Crystal record: CuGa2AsSeS (C2221)

This crystal was modelled from CuGa2AsSe2 (I-4m2; itself a constructed crystal) by replacing 50% of the Se by S in an ordered pattern.

How was it computed?
We optimised the atoms and lattice with plane-wave r2SCAN in our DFT code, keeping the symmetry. We then ran G0W0@r2SCAN (VASP) on the result. For comparison we relaxed it with PBEsol (our DFT code).

Computing times, on virtual CPUs of a shared AMD EPYC server
Method | k-points | One run
r2SCAN (our DFT code) | 5×5×5 | 2.4 min on 1 CPU
r2SCAN (GPAW) | 5×5×5 | not given
PBEsol (our DFT code) | 5×5×5 | 87 s on 1 CPU
r2SCAN+D3(BJ) (our DFT code) | 5×5×5 | 1.7 min on 1 CPU
MVS (VASP) | 5×5×5 | not given
HSE06 (VASP) | 3×3×3 | not given
HISS (our DFT code) | 3×3×3 | 1.9 min on 2 CPUs
G0W0@r2SCAN (VASP) | 2×2×2 | not given
evGW0@r2SCAN (VASP) | 2×2×2 | not given
One run is the wall time to compute the 12-atom cell from scratch, at fixed geometry with those k-points, plus any analysis of its bands, orbitals and charges, which differs between methods. Semilocal runs correct the energies, forces and stresses of HISS (our DFT code) for a coarse k-mesh, and a single run's time leaves them out.

The G0W0@r2SCAN gap is rough, as its basis and k-mesh aren't fully converged. The formation energy's elemental references include the S8 molecule.

Where are the atoms?
The crystal is orthorhombic (C2221). Its primitive cell in extended XYZ format, in Å:
12
Lattice="3.9036 3.9036 0 3.8991 -3.8991 0 -1.9518 -1.9518 -8.2882" pbc="T T T"
Cu 3.795 3.795 0
Cu 4.01 0.111 0
Ga 5.836 -1.895 -2.71
Ga 1.964 -2.002 -2.71
Ga 3.849 0.017 -5.579
Ga 0.052 -0.015 -5.579
As 3.902 1.953 -4.127
As 3.9 -1.948 -4.161
S 1.951 0.001 -6.951
S 5.852 0.003 -1.338
Se 1.948 -3.9 -7.001
Se 1.951 0.001 -1.287

What does the calculation predict?
Property | r2SCAN | G0W0@r2SCAN | PBEsol
Band gap (eV) | 0.33 | 0.58 | 0.00
Formation energy (eV/atom) | −0.564 | n/a | −0.442
Volume per atom (Å³) | 21.03 | n/a | 20.78
Bulk modulus (GPa) | n/a | n/a | 74

In r2SCAN the gap is direct in this ordered cell. The self-consistent evGW0@r2SCAN in the program VASP gives a band gap of 0.69 eV. The hybrid HISS in our DFT code disagrees on the band gap, giving 1.56 eV. The hybrid HSE06 in the program VASP disagrees on the band gap, giving 1.07 eV.

What is known of its stability?
At 0 K, r2SCAN finds no imaginary vibration at the zone centre.